Relaxed structures from a DFT study of an adlayer of Cp on Al/Rh-terminated RhAl(110)

They can include metastable forms and reference structures, such as a clean host or a free molecule. Learned potentials proposed many of the starting structures, and made any amorphous part.

A slab (Al32C5H5Rh32), relaxed in rev-vdW-DF2 with the first 32 atoms held:
74
Lattice="10.3569 0 0 -3.4523 9.7646 0 0 0 25" pbc="T T F"
Rh 0.863 1.221 6
Al 3.452 1.221 6
Rh 6.042 1.221 6
Al 8.631 1.221 6
Al 0 3.662 6
Rh 2.589 3.662 6
Al 5.178 3.662 6
Rh 7.768 3.662 6
Rh -0.863 6.103 6
Al 1.726 6.103 6
Rh 4.315 6.103 6
Al 6.905 6.103 6
Al -1.726 8.544 6
Rh 0.863 8.544 6
Al 3.452 8.544 6
Rh 6.042 8.544 6
Al 0 0 8.114
Rh 2.589 0 8.114
Al 5.178 0 8.114
Rh 7.768 0 8.114
Rh -0.863 2.441 8.114
Al 1.726 2.441 8.114
Rh 4.315 2.441 8.114
Al 6.905 2.441 8.114
Al -1.726 4.882 8.114
Rh 0.863 4.882 8.114
Al 3.452 4.882 8.114
Rh 6.042 4.882 8.114
Rh -2.589 7.324 8.114
Al 0 7.324 8.114
Rh 2.589 7.324 8.114
Al 5.179 7.324 8.114
Rh 0.872 1.215 10.177
Al 3.45 1.222 10.247
Rh 6.03 1.227 10.174
Al 8.635 1.22 10.227
Al 0.009 3.656 10.236
Rh 2.598 3.655 10.177
Rh 7.748 3.669 10.19
Rh -0.877 6.119 10.19
Al 1.728 6.099 10.227
Rh 4.348 6.095 10.23
Al 3.45 8.546 10.237
Rh 6.06 8.516 10.23
Rh 0.853 8.553 10.174
Al 5.179 3.658 10.266
Al 6.906 6.102 10.298
Al -1.722 8.545 10.266
Rh 7.759 0.034 12.218
Rh -0.856 2.431 12.236
Rh 0.875 4.88 12.236
Rh 2.555 7.32 12.218
Rh 2.595 0.008 12.262
Rh 4.31 2.433 12.263
Al -1.656 4.833 12.346
Al 0.002 0.014 12.377
Al 5.178 0 12.411
Al 1.72 2.445 12.45
Al 6.91 2.429 12.407
Al 3.44 4.876 12.376
Rh 6.089 4.872 12.387
Rh -2.564 7.283 12.387
Al 0.013 7.322 12.407
Al 5.096 7.382 12.52
C 6.9 5.205 14.517
C 7.75 6.41 14.518
C 5.541 5.632 14.565
C 5.49 7.102 14.583
C 6.891 7.546 14.566
H 7.249 4.244 14.893
H 4.727 5.003 14.923
H -1.585 6.404 14.894
H 7.21 8.525 14.923
H 4.741 7.63 15.176

A slab (Al32C5H5Rh32), relaxed in rev-vdW-DF2 with the first 32 atoms held:
74
Lattice="10.3569 0 0 -3.4523 9.7646 0 0 0 25" pbc="T T F"
Rh 0.863 1.221 6
Al 3.452 1.221 6
Rh 6.042 1.221 6
Al 8.631 1.221 6
Al 0 3.662 6
Rh 2.589 3.662 6
Al 5.178 3.662 6
Rh 7.768 3.662 6
Rh -0.863 6.103 6
Al 1.726 6.103 6
Rh 4.315 6.103 6
Al 6.905 6.103 6
Al -1.726 8.544 6
Rh 0.863 8.544 6
Al 3.452 8.544 6
Rh 6.042 8.544 6
Al 0 0 8.114
Rh 2.589 0 8.114
Al 5.178 0 8.114
Rh 7.768 0 8.114
Rh -0.863 2.441 8.114
Al 1.726 2.441 8.114
Rh 4.315 2.441 8.114
Al 6.905 2.441 8.114
Al -1.726 4.882 8.114
Rh 0.863 4.882 8.114
Al 3.452 4.882 8.114
Rh 6.042 4.882 8.114
Rh -2.589 7.324 8.114
Al 0 7.324 8.114
Rh 2.589 7.324 8.114
Al 5.179 7.324 8.114
Rh 0.865 1.219 10.18
Al 3.457 1.231 10.242
Rh 6.04 1.222 10.18
Al 8.625 1.211 10.236
Al -0.003 3.661 10.25
Rh 2.571 3.674 10.197
Al 5.17 3.653 10.241
Rh 7.766 3.662 10.19
Rh -0.87 6.108 10.229
Al 1.725 6.104 10.248
Rh 4.315 6.102 10.18
Rh 0.863 8.547 10.189
Rh 6.066 8.526 10.196
Al 3.461 8.553 10.236
Al 6.901 6.098 10.254
Al -1.724 8.548 10.252
Rh 2.597 0.027 12.238
Rh 9.481 2.415 12.233
Rh 6.014 4.862 12.236
Rh 2.611 7.343 12.232
Rh 4.322 9.76 12.249
Rh 4.31 2.445 12.257
Rh 0.87 4.872 12.284
Rh 7.746 7.335 12.314
Al 5.207 0.033 12.443
Al 10.341 0.011 12.414
Al 1.733 2.435 12.42
Al 6.886 2.407 12.447
Al 8.611 4.845 12.39
Al 3.458 4.876 12.423
Al 5.162 7.331 12.411
Al 0.032 7.355 12.372
C -2.053 6.861 14.603
C -0.453 5.188 14.738
C -1.851 5.44 14.691
C 0.223 6.451 14.74
C -0.757 7.474 14.682
H -0.579 8.54 14.824
H 0.008 4.219 14.926
H 7.72 4.714 14.894
H 1.29 6.598 14.9
H 7.371 7.363 14.87

A slab (Al32C5H5Rh32), relaxed in rev-vdW-DF2 with the first 32 atoms held:
74
Lattice="10.3569 0 0 -3.4523 9.7646 0 0 0 25" pbc="T T F"
Rh 0.863 1.221 6
Al 3.452 1.221 6
Rh 6.042 1.221 6
Al 8.631 1.221 6
Al 0 3.662 6
Rh 2.589 3.662 6
Al 5.178 3.662 6
Rh 7.768 3.662 6
Rh -0.863 6.103 6
Al 1.726 6.103 6
Rh 4.315 6.103 6
Al 6.905 6.103 6
Al -1.726 8.544 6
Rh 0.863 8.544 6
Al 3.452 8.544 6
Rh 6.042 8.544 6
Al 0 0 8.114
Rh 2.589 0 8.114
Al 5.178 0 8.114
Rh 7.768 0 8.114
Rh -0.863 2.441 8.114
Al 1.726 2.441 8.114
Rh 4.315 2.441 8.114
Al 6.905 2.441 8.114
Al -1.726 4.882 8.114
Rh 0.863 4.882 8.114
Al 3.452 4.882 8.114
Rh 6.042 4.882 8.114
Rh -2.589 7.324 8.114
Al 0 7.324 8.114
Rh 2.589 7.324 8.114
Al 5.179 7.324 8.114
Rh 0.873 1.215 10.18
Rh 6.034 1.226 10.178
Al 8.634 1.218 10.23
Al 0.008 3.657 10.239
Rh 2.597 3.656 10.18
Rh 7.745 3.672 10.195
Rh -0.879 6.12 10.188
Al 1.725 6.101 10.233
Rh 4.342 6.091 10.215
Rh 0.857 8.549 10.18
Al 3.449 8.546 10.238
Rh 6.057 8.525 10.201
Al 3.452 1.22 10.251
Al 5.179 3.66 10.271
Al 6.904 6.101 10.288
Al -1.721 8.55 10.267
Rh 7.771 0.013 12.227
Rh 9.499 2.423 12.238
Rh 0.875 4.881 12.243
Rh 2.577 7.314 12.23
Rh 2.6 0.001 12.268
Rh 4.316 2.432 12.262
Al -1.662 4.832 12.347
Al 0.01 0.003 12.394
Al 1.721 2.441 12.442
Al 6.913 2.421 12.412
Al 3.443 4.872 12.386
Rh 6.081 4.887 12.395
Al 0.008 7.317 12.424
Rh 7.767 7.295 12.358
Al 1.735 9.757 12.419
Al 5.129 7.367 12.471
C 7.1 5.491 14.472
C 7.385 6.927 14.55
C 5.69 5.289 14.642
H 7.845 4.738 14.742
C 5.108 6.599 14.911
C 6.115 7.556 14.876
H 5.244 4.355 14.98
H -2.038 7.292 14.981
H 4.059 6.782 15.141
H 5.982 8.62 15.07

A slab (Al32C5H5Rh32), relaxed in rev-vdW-DF2 with the first 32 atoms held:
74
Lattice="10.3569 0 0 -3.4523 9.7646 0 0 0 25" pbc="T T F"
Rh 0.863 1.221 6
Al 3.452 1.221 6
Rh 6.042 1.221 6
Al 8.631 1.221 6
Al 0 3.662 6
Rh 2.589 3.662 6
Al 5.178 3.662 6
Rh 7.768 3.662 6
Rh -0.863 6.103 6
Al 1.726 6.103 6
Rh 4.315 6.103 6
Al 6.905 6.103 6
Al -1.726 8.544 6
Rh 0.863 8.544 6
Al 3.452 8.544 6
Rh 6.042 8.544 6
Al 0 0 8.114
Rh 2.589 0 8.114
Al 5.178 0 8.114
Rh 7.768 0 8.114
Rh -0.863 2.441 8.114
Al 1.726 2.441 8.114
Rh 4.315 2.441 8.114
Al 6.905 2.441 8.114
Al -1.726 4.882 8.114
Rh 0.863 4.882 8.114
Al 3.452 4.882 8.114
Rh 6.042 4.882 8.114
Rh -2.589 7.324 8.114
Al 0 7.324 8.114
Rh 2.589 7.324 8.114
Al 5.179 7.324 8.114
Rh 0.866 1.224 10.187
Al 3.462 1.229 10.24
Rh 6.064 1.204 10.2
Al 0.005 3.674 10.238
Rh 2.59 3.662 10.179
Al 5.173 3.651 10.239
Rh 7.768 3.66 10.18
Rh -0.888 6.12 10.199
Al 1.718 6.095 10.238
Rh 4.316 6.102 10.189
Rh 0.861 8.545 10.18
Rh 6.044 8.543 10.228
Al 8.632 1.221 10.251
Al 6.901 6.099 10.255
Al -1.725 8.546 10.252
Al 3.451 8.54 10.254
Rh 2.613 0.018 12.236
Rh -0.853 2.47 12.233
Rh 6.031 4.849 12.235
Rh 2.564 7.302 12.234
Rh 7.753 0.002 12.303
Rh 4.323 2.437 12.254
Rh 0.856 4.888 12.252
Rh -2.578 7.309 12.311
Al 0.027 0.043 12.353
Al 5.168 0.005 12.418
Al 6.894 2.445 12.423
Al 1.753 2.481 12.44
Al -1.717 4.872 12.415
Al 3.429 4.851 12.447
Al 0.01 7.313 12.421
Al 5.15 7.286 12.385
C 6.95 7.688 14.631
C 9.549 0.072 14.696
C 5.52 7.602 14.674
C 4.99 8.928 14.667
C -3.062 9.077 14.681
H 9.477 1.15 14.834
H -2.054 9.47 14.815
H 4.956 6.699 14.909
H 7.629 6.866 14.867
H 3.951 9.189 14.877

A slab (Al32C5H5Rh32), relaxed in rev-vdW-DF2 with the first 32 atoms held:
74
Lattice="10.3569 0 0 -3.4523 9.7646 0 0 0 25" pbc="T T F"
Rh 0.863 1.221 6
Al 3.452 1.221 6
Rh 6.042 1.221 6
Al 8.631 1.221 6
Al 0 3.662 6
Rh 2.589 3.662 6
Al 5.178 3.662 6
Rh 7.768 3.662 6
Rh -0.863 6.103 6
Al 1.726 6.103 6
Rh 4.315 6.103 6
Al 6.905 6.103 6
Al -1.726 8.544 6
Rh 0.863 8.544 6
Al 3.452 8.544 6
Rh 6.042 8.544 6
Al 0 0 8.114
Rh 2.589 0 8.114
Al 5.178 0 8.114
Rh 7.768 0 8.114
Rh -0.863 2.441 8.114
Al 1.726 2.441 8.114
Rh 4.315 2.441 8.114
Al 6.905 2.441 8.114
Al -1.726 4.882 8.114
Rh 0.863 4.882 8.114
Al 3.452 4.882 8.114
Rh 6.042 4.882 8.114
Rh -2.589 7.324 8.114
Al 0 7.324 8.114
Rh 2.589 7.324 8.114
Al 5.179 7.324 8.114
Rh 0.839 1.238 10.197
Al 3.443 1.212 10.236
Rh 6.041 1.217 10.189
Rh 2.59 3.662 10.179
Al 5.179 3.661 10.249
Rh 7.773 3.657 10.229
Rh -0.862 6.102 10.19
Al 1.734 6.111 10.24
Rh 4.335 6.089 10.198
Rh 0.864 8.543 10.18
Al 3.447 8.533 10.242
Rh 6.04 8.546 10.18
Al -1.721 8.554 10.237
Al 8.629 1.217 10.252
Al 0.003 3.667 10.255
Al 6.908 6.104 10.251
Rh 4.293 2.422 12.232
Rh 0.891 4.903 12.236
Rh -2.576 7.351 12.233
Rh 4.308 9.737 12.238
Rh 2.582 0.005 12.25
Rh -0.843 2.431 12.314
Rh 6.035 4.894 12.29
Rh 2.594 7.319 12.256
Al 1.741 2.434 12.412
Al 6.872 2.407 12.366
Al -1.704 4.921 12.388
Al 3.447 4.889 12.423
Al 5.171 7.33 12.42
Al 0.019 7.357 12.447
Al 1.697 9.73 12.442
Al -3.437 9.755 12.416
C 8.936 2.944 14.609
C 7.664 2.284 14.68
C 6.646 3.271 14.725
C 8.682 4.357 14.685
C 7.274 4.559 14.717
H 7.522 1.212 14.818
H -0.469 2.476 14.868
H 5.584 3.085 14.879
H -0.92 5.112 14.899
H 6.777 5.509 14.911

A slab (Al32C10H10Rh32), relaxed in rev-vdW-DF2 with the first 32 atoms held:
84
Lattice="10.3569 0 0 -3.4523 9.7646 0 0 0 25" pbc="T T F"
Rh 0.863 1.221 6
Al 3.452 1.221 6
Rh 6.042 1.221 6
Al 8.631 1.221 6
Al 0 3.662 6
Rh 2.589 3.662 6
Al 5.178 3.662 6
Rh 7.768 3.662 6
Rh -0.863 6.103 6
Al 1.726 6.103 6
Rh 4.315 6.103 6
Al 6.905 6.103 6
Al -1.726 8.544 6
Rh 0.863 8.544 6
Al 3.452 8.544 6
Rh 6.042 8.544 6
Al 0 0 8.114
Rh 2.589 0 8.114
Al 5.178 0 8.114
Rh 7.768 0 8.114
Rh -0.863 2.441 8.114
Al 1.726 2.441 8.114
Rh 4.315 2.441 8.114
Al 6.905 2.441 8.114
Al -1.726 4.882 8.114
Rh 0.863 4.882 8.114
Al 3.452 4.882 8.114
Rh 6.042 4.882 8.114
Rh -2.589 7.324 8.114
Al 0 7.324 8.114
Rh 2.589 7.324 8.114
Al 5.179 7.324 8.114
Rh 0.889 1.184 10.216
Al 8.631 1.221 10.23
Rh 6.016 1.257 10.216
Rh 2.611 3.641 10.179
Al 0.003 3.665 10.211
Rh 7.724 3.674 10.217
Rh -0.889 6.116 10.179
Al 1.726 6.103 10.225
Rh 4.342 6.09 10.179
Al 3.45 8.54 10.211
Rh 6.085 8.532 10.217
Rh 0.842 8.565 10.179
Al 3.452 1.221 10.285
Al 5.176 3.664 10.289
Al 6.905 6.103 10.285
Al -1.723 8.543 10.289
Rh -0.839 2.474 12.187
Rh 0.861 4.88 12.222
Rh 2.591 7.326 12.223
Rh 4.292 9.732 12.187
Al 3.38 4.933 12.349
Al 0.072 7.273 12.349
Al 1.709 2.46 12.355
Rh 4.292 2.49 12.387
Al -1.703 4.872 12.355
Rh 5.987 4.889 12.387
Rh -2.534 7.317 12.387
Al 5.155 7.334 12.355
Rh -0.839 9.716 12.387
Al 1.743 9.746 12.355
Al 10.276 0.057 12.507
Al 6.986 2.385 12.506
C 4.336 3.353 14.53
C 5.183 4.558 14.529
C -1.728 7.648 14.529
C -0.881 8.854 14.529
C 1.712 0.224 14.559
C 5.194 2.218 14.559
C 6.598 2.663 14.567
C 6.542 4.135 14.558
C 7.27 8.071 14.558
C -3.145 9.543 14.567
H 2.021 1.209 14.908
H 4.885 1.233 14.907
H 3.309 3.366 14.897
H 7.364 4.759 14.908
H 4.824 5.52 14.894
H -1.368 6.686 14.894
H 6.448 7.446 14.909
H 0.145 8.841 14.896
H 9.921 0.3 15.174
H 7.342 2.14 15.172

A slab (Al32C10H10Rh32), relaxed in rev-vdW-DF2 with the first 32 atoms held:
84
Lattice="10.3569 0 0 -3.4523 9.7646 0 0 0 25" pbc="T T F"
Rh 0.863 1.221 6
Al 3.452 1.221 6
Rh 6.042 1.221 6
Al 8.631 1.221 6
Al 0 3.662 6
Rh 2.589 3.662 6
Al 5.178 3.662 6
Rh 7.768 3.662 6
Rh -0.863 6.103 6
Al 1.726 6.103 6
Rh 4.315 6.103 6
Al 6.905 6.103 6
Al -1.726 8.544 6
Rh 0.863 8.544 6
Al 3.452 8.544 6
Rh 6.042 8.544 6
Al 0 0 8.114
Rh 2.589 0 8.114
Al 5.178 0 8.114
Rh 7.768 0 8.114
Rh -0.863 2.441 8.114
Al 1.726 2.441 8.114
Rh 4.315 2.441 8.114
Al 6.905 2.441 8.114
Al -1.726 4.882 8.114
Rh 0.863 4.882 8.114
Al 3.452 4.882 8.114
Rh 6.042 4.882 8.114
Rh -2.589 7.324 8.114
Al 0 7.324 8.114
Rh 2.589 7.324 8.114
Al 5.179 7.324 8.114
Rh 0.885 1.2 10.177
Rh 6.008 1.238 10.206
Al 8.628 1.225 10.22
Rh 2.616 3.647 10.187
Al -0.007 3.665 10.233
Rh 7.744 3.687 10.197
Rh -0.897 6.119 10.207
Al 1.723 6.108 10.22
Rh 4.335 6.083 10.176
Al 3.446 8.547 10.233
Rh 6.069 8.53 10.187
Rh 0.841 8.569 10.195
Al 3.452 1.225 10.281
Al 5.171 3.66 10.294
Al 6.904 6.107 10.282
Al -1.732 8.541 10.294
Rh 7.769 0.025 12.218
Rh 9.478 2.431 12.218
Rh 0.866 4.907 12.217
Rh 2.572 7.315 12.22
Al 1.654 2.498 12.33
Al 5.106 7.381 12.332
Rh 2.581 0.045 12.356
Al 10.333 0.024 12.401
Rh 4.268 2.428 12.401
Al 6.905 2.447 12.358
Al 3.428 4.909 12.4
Rh 6.031 4.931 12.356
Al 0.001 7.329 12.358
Rh 7.719 7.303 12.402
Al -1.678 4.838 12.494
Al 1.774 9.722 12.487
C 3.261 1.854 14.495
C 6.784 6.768 14.508
C 2.929 0.43 14.565
C 6.363 5.365 14.566
C 4.675 2.002 14.666
C -2.152 6.819 14.665
H 2.54 2.634 14.752
H 6.116 7.588 14.781
C 5.213 0.676 14.936
C 7.559 4.61 14.88
C -1.694 5.46 14.911
C 0.719 9.52 14.898
H 1.968 0.108 14.971
H 5.158 2.922 14.987
H 5.384 5.096 14.968
H -1.603 7.704 14.978
H 7.594 3.534 15.057
H -0.669 5.173 15.137
H 0.823 8.45 15.075
H 6.256 0.454 15.155

A slab (Al32C10H10Rh32), relaxed in rev-vdW-DF2 with the first 32 atoms held:
84
Lattice="10.3569 0 0 -3.4523 9.7646 0 0 0 25" pbc="T T F"
Rh 0.863 1.221 6
Al 3.452 1.221 6
Rh 6.042 1.221 6
Al 8.631 1.221 6
Al 0 3.662 6
Rh 2.589 3.662 6
Al 5.178 3.662 6
Rh 7.768 3.662 6
Rh -0.863 6.103 6
Al 1.726 6.103 6
Rh 4.315 6.103 6
Al 6.905 6.103 6
Al -1.726 8.544 6
Rh 0.863 8.544 6
Al 3.452 8.544 6
Rh 6.042 8.544 6
Al 0 0 8.114
Rh 2.589 0 8.114
Al 5.178 0 8.114
Rh 7.768 0 8.114
Rh -0.863 2.441 8.114
Al 1.726 2.441 8.114
Rh 4.315 2.441 8.114
Al 6.905 2.441 8.114
Al -1.726 4.882 8.114
Rh 0.863 4.882 8.114
Al 3.452 4.882 8.114
Rh 6.042 4.882 8.114
Rh -2.589 7.324 8.114
Al 0 7.324 8.114
Rh 2.589 7.324 8.114
Al 5.179 7.324 8.114
Rh 0.886 1.189 10.22
Rh 6.013 1.249 10.201
Al 8.631 1.221 10.23
Rh 2.614 3.639 10.186
Al 0.002 3.665 10.214
Rh 7.734 3.675 10.189
Rh -0.889 6.117 10.182
Al 1.728 6.102 10.23
Rh 4.343 6.089 10.177
Al 3.451 8.538 10.217
Rh 6.079 8.534 10.222
Rh 0.843 8.563 10.183
Al 3.453 1.222 10.292
Al 5.174 3.661 10.278
Al 6.907 6.106 10.286
Al -1.726 8.544 10.291
Rh -0.86 2.481 12.195
Rh 0.856 4.876 12.226
Rh 2.592 7.328 12.231
Rh 4.277 9.75 12.198
Al 6.96 2.413 12.441
Al 1.71 2.462 12.362
Rh 4.323 2.488 12.397
Al -1.714 4.882 12.365
Al 3.384 4.928 12.355
Rh 6.002 4.867 12.355
Rh -2.541 7.324 12.391
Al 0.07 7.274 12.351
Al 5.154 7.326 12.367
Rh -0.848 9.724 12.385
Al 1.734 9.746 12.366
Al 10.266 0.062 12.504
C 4.573 3.55 14.508
C -1.761 7.66 14.534
C -0.906 8.861 14.533
C 1.693 0.236 14.558
C 5.794 4.362 14.559
C 7.241 8.094 14.559
C -3.164 9.565 14.567
C 4.937 2.174 14.654
H 3.596 3.951 14.79
H 2.001 1.223 14.905
C 6.373 2.132 14.89
C 6.866 3.434 14.86
H -1.413 6.697 14.906
H 6.412 7.478 14.906
H 0.12 8.842 14.901
H 4.257 1.388 14.975
H 7.905 3.718 15.03
H 5.777 5.368 14.981
H 6.947 1.231 15.101
H 9.903 0.33 15.168

A slab (Al32C10H10Rh32), relaxed in rev-vdW-DF2 with the first 32 atoms held:
84
Lattice="10.3569 0 0 -3.4523 9.7646 0 0 0 25" pbc="T T F"
Rh 0.863 1.221 6
Al 3.452 1.221 6
Rh 6.042 1.221 6
Al 8.631 1.221 6
Al 0 3.662 6
Rh 2.589 3.662 6
Al 5.178 3.662 6
Rh 7.768 3.662 6
Rh -0.863 6.103 6
Al 1.726 6.103 6
Rh 4.315 6.103 6
Al 6.905 6.103 6
Al -1.726 8.544 6
Rh 0.863 8.544 6
Al 3.452 8.544 6
Rh 6.042 8.544 6
Al 0 0 8.114
Rh 2.589 0 8.114
Al 5.178 0 8.114
Rh 7.768 0 8.114
Rh -0.863 2.441 8.114
Al 1.726 2.441 8.114
Rh 4.315 2.441 8.114
Al 6.905 2.441 8.114
Al -1.726 4.882 8.114
Rh 0.863 4.882 8.114
Al 3.452 4.882 8.114
Rh 6.042 4.882 8.114
Rh -2.589 7.324 8.114
Al 0 7.324 8.114
Rh 2.589 7.324 8.114
Al 5.179 7.324 8.114
Rh 0.847 1.237 10.199
Al 3.453 1.215 10.236
Rh 6.039 1.22 10.169
Rh 2.564 3.673 10.209
Al 5.177 3.657 10.249
Rh 7.756 3.651 10.196
Rh -0.852 6.114 10.196
Al 1.727 6.108 10.249
Rh 4.341 6.091 10.209
Rh 0.866 8.545 10.169
Al 3.451 8.55 10.236
Rh 6.057 8.528 10.199
Al 8.631 1.214 10.251
Al 0.006 3.661 10.272
Al 6.899 6.104 10.272
Al -1.726 8.551 10.251
Rh 7.764 0.013 12.241
Rh 4.319 2.437 12.234
Al -1.726 4.883 12.246
Rh 2.586 7.329 12.234
Rh -0.86 9.753 12.241
Al 3.452 4.883 12.328
Al 0 0 12.365
Al 5.178 0 12.424
Al 6.893 2.409 12.38
Rh -0.851 2.481 12.361
Rh 0.833 4.877 12.389
Rh 6.072 4.889 12.389
Rh 7.755 7.284 12.361
Al 0.011 7.356 12.38
Al 1.773 2.39 12.465
Al 5.131 7.376 12.464
C -0.456 2.958 14.55
C -0.04 4.372 14.481
C 6.941 5.396 14.482
C 7.358 6.81 14.55
C 1.378 4.434 14.66
C 5.523 5.333 14.659
H 7.595 4.577 14.781
H -0.694 5.191 14.78
C 0.748 2.222 14.887
C 1.841 3.082 14.925
C 5.06 6.686 14.923
C 6.154 7.546 14.885
H 8.94 2.67 14.983
H 4.989 4.435 14.964
H 1.912 5.333 14.965
H -2.038 7.098 14.983
H 0.786 1.149 15.075
H 6.115 8.618 15.073
H 2.866 2.797 15.157
H 4.035 6.972 15.154

A slab (Al32C15H15Rh32), relaxed in rev-vdW-DF2 with the first 32 atoms held:
94
Lattice="10.3569 0 0 -3.4523 9.7646 0 0 0 25" pbc="T T F"
Rh 0.863 1.221 6
Al 3.452 1.221 6
Rh 6.042 1.221 6
Al 8.631 1.221 6
Al 0 3.662 6
Rh 2.589 3.662 6
Al 5.178 3.662 6
Rh 7.768 3.662 6
Rh -0.863 6.103 6
Al 1.726 6.103 6
Rh 4.315 6.103 6
Al 6.905 6.103 6
Al -1.726 8.544 6
Rh 0.863 8.544 6
Al 3.452 8.544 6
Rh 6.042 8.544 6
Al 0 0 8.114
Rh 2.589 0 8.114
Al 5.178 0 8.114
Rh 7.768 0 8.114
Rh -0.863 2.441 8.114
Al 1.726 2.441 8.114
Rh 4.315 2.441 8.114
Al 6.905 2.441 8.114
Al -1.726 4.882 8.114
Rh 0.863 4.882 8.114
Al 3.452 4.882 8.114
Rh 6.042 4.882 8.114
Rh -2.589 7.324 8.114
Al 0 7.324 8.114
Rh 2.589 7.324 8.114
Al 5.179 7.324 8.114
Rh 0.856 1.209 10.188
Rh 6.017 1.23 10.198
Al 8.636 1.233 10.232
Rh 2.605 3.669 10.198
Rh 7.781 3.666 10.233
Rh -0.85 6.074 10.22
Al 1.731 6.104 10.237
Rh 4.324 6.098 10.194
Al 6.903 6.105 10.232
Al -1.725 8.537 10.236
Al 3.456 8.544 10.219
Rh 6.035 8.542 10.172
Rh 0.856 8.556 10.195
Al 3.455 1.215 10.257
Al -0.004 3.662 10.275
Al 5.175 3.655 10.26
Rh 7.785 0.035 12.209
Al 1.733 2.432 12.238
Rh 2.595 7.321 12.231
Rh -2.598 7.353 12.218
Al 0.003 0.007 12.342
Rh 2.592 0.017 12.344
Al 6.905 2.443 12.315
Rh 6.014 4.889 12.279
Al -0.009 7.328 12.309
Rh -0.81 2.449 12.401
Rh 4.278 2.382 12.379
Rh 0.898 4.858 12.362
Al 3.462 4.886 12.384
Al 5.167 7.364 12.371
Al 1.776 9.72 12.407
Al 8.573 4.935 12.486
C 3.041 0.33 14.538
C 3.445 1.742 14.487
C 0.04 2.844 14.504
C 0.859 4.074 14.484
C -1.418 4.717 14.543
C -0.026 5.185 14.515
C 9.027 3.242 14.55
C 5.646 5.348 14.649
C 5.97 6.747 14.593
H 6.983 7.164 14.588
C 4.861 1.818 14.659
H 2.763 2.528 14.797
H 6.372 4.559 14.833
C 4.766 7.482 14.777
C 5.338 0.468 14.891
H 0.405 1.898 14.906
H 8.237 2.599 14.939
H 1.861 4.129 14.899
H 0.267 6.172 14.873
H 4.697 8.565 14.866
C 0.797 9.364 14.851
H 2.08 0.03 14.963
H 5.4 2.709 14.967
C 4.254 5.255 14.96
C 3.71 6.545 15.007
H 0.841 8.29 15.027
H 6.368 0.199 15.117
H 3.75 4.328 15.22
H 8.232 5.227 15.2
H 2.68 6.804 15.245

A slab (Al32C15H15Rh32), relaxed in rev-vdW-DF2 with the first 32 atoms held:
94
Lattice="10.3569 0 0 -3.4523 9.7646 0 0 0 25" pbc="T T F"
Rh 0.863 1.221 6
Al 3.452 1.221 6
Rh 6.042 1.221 6
Al 8.631 1.221 6
Al 0 3.662 6
Rh 2.589 3.662 6
Al 5.178 3.662 6
Rh 7.768 3.662 6
Rh -0.863 6.103 6
Al 1.726 6.103 6
Rh 4.315 6.103 6
Al 6.905 6.103 6
Al -1.726 8.544 6
Rh 0.863 8.544 6
Al 3.452 8.544 6
Rh 6.042 8.544 6
Al 0 0 8.114
Rh 2.589 0 8.114
Al 5.178 0 8.114
Rh 7.768 0 8.114
Rh -0.863 2.441 8.114
Al 1.726 2.441 8.114
Rh 4.315 2.441 8.114
Al 6.905 2.441 8.114
Al -1.726 4.882 8.114
Rh 0.863 4.882 8.114
Al 3.452 4.882 8.114
Rh 6.042 4.882 8.114
Rh -2.589 7.324 8.114
Al 0 7.324 8.114
Rh 2.589 7.324 8.114
Al 5.179 7.324 8.114
Rh 0.871 1.216 10.194
Al 3.45 1.223 10.231
Rh 6.054 1.192 10.22
Al 8.634 1.222 10.237
Al 0.002 3.662 10.219
Rh 2.581 3.66 10.172
Al 5.179 3.655 10.235
Rh 7.759 3.674 10.196
Rh -0.888 6.113 10.198
Al 1.731 6.116 10.232
Rh 4.308 6.091 10.187
Rh 0.876 8.548 10.234
Rh 6.056 8.552 10.198
Al 6.907 6.098 10.257
Al -1.73 8.537 10.26
Al 3.447 8.545 10.275
Rh -0.859 2.439 12.23
Rh 4.305 2.471 12.218
Rh 0.879 4.917 12.209
Al 5.184 7.315 12.238
Rh 2.559 0.008 12.279
Al 6.894 2.446 12.308
Al 3.454 4.889 12.341
Rh 6.042 4.9 12.343
Al -0.001 7.326 12.315
Al 0.008 0.004 12.384
Al 1.713 2.483 12.371
Al -1.678 4.838 12.409
Rh 2.642 7.331 12.4
Rh 7.729 7.264 12.379
Rh 4.349 9.742 12.363
Al 5.117 0.053 12.486
C 6.877 0.301 14.51
C 6.475 5.235 14.538
C 6.91 6.638 14.489
C 3.497 7.724 14.501
C 2.126 8.117 14.544
C 4.313 8.956 14.483
C 2.033 9.594 14.536
C 2.193 0.469 14.65
C 2.522 1.867 14.589
H 3.537 2.28 14.584
C -2.03 6.681 14.662
C 1.322 2.607 14.772
C 7.665 4.477 14.849
H 6.246 7.438 14.802
H -0.537 9.443 14.836
H 7.167 1.286 14.874
H 1.258 3.691 14.86
C -1.582 5.321 14.889
H 3.864 6.78 14.906
H 1.338 7.473 14.937
H 5.313 9.014 14.902
C 0.801 0.382 14.963
C 0.262 1.675 15.007
H 7.683 3.403 15.027
H 5.507 4.954 14.959
H -1.47 7.561 14.969
H -0.56 5.028 15.12
H 4.781 0.334 15.202
H 9.589 1.939 15.243
H -3.157 9.223 15.229
